Relaxed surfaces of Sr4RuO6 (R-3c)

Miller indices refer to the conventional cell with roughly a = 9.9 Å, c = 11.9 Å. A slab's termination, or an adsorbate's site, needn't be the most stable one. Unless it was free, the lattice is the bulk crystal's, which may come from another functional.

A (10-10) slab (48 O, 8 Ru and 32 Sr atoms), relaxed in r2SCAN:
88
Lattice="9.7912 0 0 0 11.7582 0 0 0 27.003" pbc="T T F"
O 4.128 0.902 7.914
O 5.663 6.782 7.914
O 3.751 4.746 8.171
O 6.041 10.625 8.172
Sr 4.898 2.855 8.982
Sr 4.893 8.734 8.985
Sr 2.013 0.814 9.127
Sr 7.778 6.692 9.126
O 6.491 4.62 9.309
Ru 4.828 5.8 9.284
O 3.3 10.499 9.31
Ru 4.963 11.679 9.283
O 6.571 1.145 9.599
Sr 8.29 3.019 9.558
O 3.22 7.024 9.6
Sr 1.502 8.899 9.559
Sr 1.916 4.863 9.795
Sr 7.876 10.743 9.794
O 9.24 5.168 10.318
O 0.552 11.047 10.319
O 0.918 2.664 10.415
O 8.873 8.544 10.415
O 3.92 1.162 10.631
O 5.871 7.041 10.631
O 4.237 4.62 10.847
O 5.555 10.499 10.848
O 8.046 2.749 11.877
O 1.746 8.628 11.877
Sr 9.766 0.981 11.993
Ru 0.001 3.925 11.984
Sr 6.557 4.868 11.951
Sr 0.025 6.861 11.992
Ru 9.79 9.804 11.984
Sr 3.234 10.747 11.951
Sr 6.18 1.004 12.194
Sr 3.611 6.882 12.194
O 1.722 5.099 12.253
O 8.069 10.978 12.253
Sr 3.187 2.909 12.419
Sr 6.605 8.788 12.419
O 8.787 5.111 13.344
O 1.004 10.99 13.344
O 0.652 2.732 13.528
O 5.548 3.147 13.475
O 9.139 8.611 13.528
O 4.243 9.026 13.475
O 3.891 0.769 13.659
O 5.899 6.648 13.659
Sr 8.082 2.97 14.584
Sr 1.709 8.849 14.584
O 6.618 0.78 14.75
O 3.173 6.659 14.75
Sr 1.285 4.876 14.809
Sr 8.507 10.755 14.809
Ru 4.897 1.954 15.019
Sr 4.87 4.898 15.011
Ru 4.894 7.833 15.019
Sr 4.921 10.777 15.01
Sr 1.662 1.011 15.052
O 3.15 3.13 15.126
Sr 8.129 6.89 15.052
O 6.641 9.009 15.126
O 9.132 1.259 16.155
O 0.659 7.138 16.156
O 8.816 4.717 16.372
O 0.975 10.596 16.372
O 5.813 3.215 16.588
O 3.977 9.094 16.588
O 4.343 0.711 16.684
O 5.447 6.59 16.685
Sr 6.811 1.015 17.209
Sr 2.979 6.895 17.208
Sr 3.393 2.859 17.444
O 1.676 4.735 17.403
Sr 6.397 8.739 17.445
O 8.115 10.613 17.404
Ru 9.724 0.08 17.719
O 1.595 1.259 17.693
Ru 0.067 5.959 17.719
O 8.196 7.139 17.694
Sr 6.908 5.066 17.877
Sr 2.883 10.944 17.875
Sr 0.003 3.024 18.018
Sr 9.788 8.903 18.021
O 8.646 1.134 18.831
O 1.145 7.012 18.832
O 9.024 4.976 19.089
O 0.768 10.856 19.089

A (13-41) slab (60 O, 10 Ru and 40 Sr atoms, net moment 2.3 μB), relaxed in r2SCAN with the first 50 atoms held:
110
Lattice="9.6645 0 0 -4.5773 14.6004 0 0 0 28.9215" pbc="T T F"
O 3.887 12.421 11.997
Sr -0.516 12.739 12.004
Sr 4.125 1.826 12.106
O 3.119 4.198 12.053
O 8.528 1.583 12.312
Sr 2.448 6.544 12.318
Sr 2.512 10.231 12.42
O 1.65 1.716 12.936
Ru 4.832 4.925 12.894
O -1.65 8.133 12.852
Sr 2.575 14.219 13.368
Sr 7.216 3.305 13.471
O 1.137 8.266 13.476
O 6.546 5.651 13.736
Sr 5.539 8.024 13.682
Sr 5.603 11.71 13.785
O 1.201 12.028 13.791
O 4.682 0.063 13.953
Ru -0.064 1.685 14.047
O -0.087 3.727 13.992
O 4.855 3.307 14.141
O 5.047 14.243 14.103
O 3.759 5.942 14.303
Sr -0.643 6.26 14.31
Sr -0.579 9.946 14.412
O -1.586 12.319 14.359
Sr 2.321 0.065 14.624
O 3.823 9.704 14.618
Sr 2.384 3.751 14.726
O 7.887 1.654 15.158
O -3.055 9.837 15.242
Ru 0.127 13.045 15.2
Sr 2.448 7.739 15.674
O 1.009 1.786 15.782
Sr 2.512 11.426 15.777
Sr 5.412 1.544 15.988
O 1.841 13.772 16.042
Sr 5.475 5.231 16.091
O 1.073 5.549 16.097
O -0.023 8.184 16.26
O 4.873 11.847 16.298
O 4.919 7.764 16.409
Ru 4.896 9.806 16.353
O 0.151 11.428 16.447
O -0.946 14.063 16.609
Sr 4.317 14.381 16.616
Sr -0.707 3.467 16.718
O -1.714 5.84 16.665
O 3.695 3.225 16.924
Sr -2.384 8.186 16.93
O -1.159 14.469 7.88
O 6.199 0.375 8.448
Sr 2.017 1.59 8.643
Sr -2.373 12.608 8.934
O 5.913 10.436 9.284
Ru 4.593 0.092 9.356
O 4.272 2.132 9.488
Sr 0.806 10.059 9.463
O 0.138 12.613 9.513
O 5.029 13.185 9.483
Sr 2.635 13.097 9.61
O 0.083 2.261 9.724
O 3.074 10.763 9.849
Sr 4.187 8.628 9.922
Sr 4.363 4.438 10.015
Sr 7.314 1.945 10.084
O -0.915 8.087 10.101
O 2.9 0.03 10.51
Ru 4.926 11.482 10.607
O 1.9 8.275 10.715
O 5.786 0.137 11.088
Sr -2.345 9.775 11.146
O 6.168 3.9 11.346
Sr 7.349 6.199 11.327
O 4.825 6.551 11.35
Sr -3.995 14.53 11.435
O -2.963 12.111 11.462
Sr 0.67 3.573 11.619
Ru 0.088 8.134 11.74
O 0.017 10.217 11.709
O 0.078 6.044 11.893
O 4.968 9.76 11.865
Sr -2.381 11.897 16.881
Ru 0.033 6.505 17.522
O 6.55 3.351 17.596
O 3.076 9.916 17.644
Sr 2.488 1.166 18.003
O 5.942 9.868 18.121
Sr 2.389 4.941 18.177
O 1.882 7.291 18.198
Sr 0.737 9.367 18.187
Sr 0.873 13.575 18.23
O -3.582 13.5 18.326
O -0.19 1.51 18.525
O 4.815 5.428 18.527
O 5 1.312 18.568
Ru 4.845 3.318 18.695
O 0.013 4.766 18.745
Sr 4.175 7.886 18.654
O -0.952 7.517 18.828
Sr 4.475 11.726 18.805
O 3.183 13.818 18.927
Sr 7.299 5.288 19.145
O 3.121 3.19 19.608
Sr 7.193 1.56 19.653
Ru 0.14 0.02 19.763
O 5.934 3.529 20.211
O 1.84 0.557 20.312
Sr 0.998 2.739 20.6
O 8.989 0.981 21.161

A (11-20) slab (60 O, 10 Ru and 40 Sr atoms), relaxed in r2SCAN with the first 40 atoms held:
110
Lattice="6.8788 0 0 -0.1791 9.6628 0 0 0 38.5454" pbc="T T F"
O 1.941 0.059 15.009
O 1.408 4.772 15.009
O 6.445 1.706 15.414
O 3.784 3.126 15.414
Sr 1.585 7.247 15.71
O 3.816 5.913 16.046
O 6.234 8.581 16.046
Sr 4.211 0.658 16.159
Sr 6.018 4.174 16.159
Sr 0.771 0.658 17.491
Sr 2.578 4.174 17.491
O 0.377 5.913 17.604
O 2.794 8.581 17.604
Sr 5.025 7.247 17.94
O 3.006 1.706 18.236
O 0.344 3.126 18.236
O 5.381 0.059 18.64
O 4.848 4.772 18.64
Ru 3.439 0 19.273
Sr 5.114 2.416 19.273
Ru -0.09 4.831 19.273
Sr 1.585 7.247 19.273
O 1.852 4.89 19.905
O 1.319 9.604 19.905
O 6.355 6.537 20.309
O 3.694 7.957 20.309
Sr 1.675 2.416 20.605
O 3.906 1.082 20.941
O 6.323 3.75 20.941
Sr 4.121 5.489 21.054
Sr 5.928 9.005 21.054
Sr 0.682 5.489 22.387
Sr 2.489 9.005 22.387
O 0.466 1.082 22.5
O 2.884 3.75 22.5
Sr 5.114 2.416 22.836
O 2.916 6.537 23.132
O 0.255 7.957 23.132
O 5.291 4.89 23.536
O 4.758 9.604 23.536
Sr 0.947 0.696 7.941
Sr 2.403 4.136 7.94
O 0.35 5.846 7.901
O 2.821 8.649 7.901
Sr 5.025 7.247 8.361
O 2.957 1.814 8.534
O 0.392 3.019 8.533
O 4.661 4.842 8.854
O 5.389 9.652 8.854
Sr 5.114 2.416 9.274
Ru 3.515 0.001 9.455
Ru 6.713 4.831 9.455
Sr 1.586 7.247 9.464
O 1.783 4.896 10.158
O 1.388 9.598 10.158
O 6.331 6.575 10.498
O 3.719 7.919 10.498
Sr 1.675 2.416 10.862
O 4.002 1.064 11.093
O 6.227 3.768 11.093
Sr 4.112 5.464 11.281
Sr 5.938 9.031 11.281
Sr 0.67 5.497 12.574
Sr 2.5 8.998 12.575
O 0.481 1.095 12.714
O 2.868 3.737 12.714
Sr 5.114 2.416 12.998
O 2.908 6.533 13.347
O 0.263 7.961 13.347
O 5.288 4.888 13.738
O 4.762 9.606 13.738
Ru 0.004 0.003 14.38
Sr 1.675 2.416 14.396
Ru 3.346 4.828 14.38
Sr 5.025 7.247 14.375
Sr 5.025 7.247 24.149
Sr 1.675 2.416 24.17
Ru 3.353 4.835 24.165
Ru 6.696 9.66 24.165
O 1.938 0.057 24.807
O 1.412 4.775 24.807
O 6.437 1.702 25.199
O 3.792 3.129 25.198
Sr 1.585 7.247 25.548
O 3.831 5.926 25.831
O 6.219 8.568 25.831
Sr 4.199 0.665 25.971
Sr 6.029 4.166 25.971
Sr 0.762 0.632 27.264
Sr 2.588 4.199 27.264
O 0.473 5.895 27.452
O 2.697 8.599 27.452
Sr 5.025 7.247 27.683
O 2.981 1.743 28.048
O 0.368 3.088 28.048
O 5.312 0.065 28.387
O 4.916 4.767 28.388
Ru 3.363 -0.001 29.09
Sr 5.114 2.416 29.081
Ru -0.014 4.832 29.09
Sr 1.585 7.247 29.272
O 1.311 0.011 29.691
O 2.039 4.821 29.691
O 6.307 6.644 30.013
O 3.743 7.849 30.012
Sr 1.675 2.415 30.184
O 3.879 1.014 30.644
O 6.35 3.816 30.644
Sr 4.297 5.527 30.605
Sr 5.753 8.966 30.605
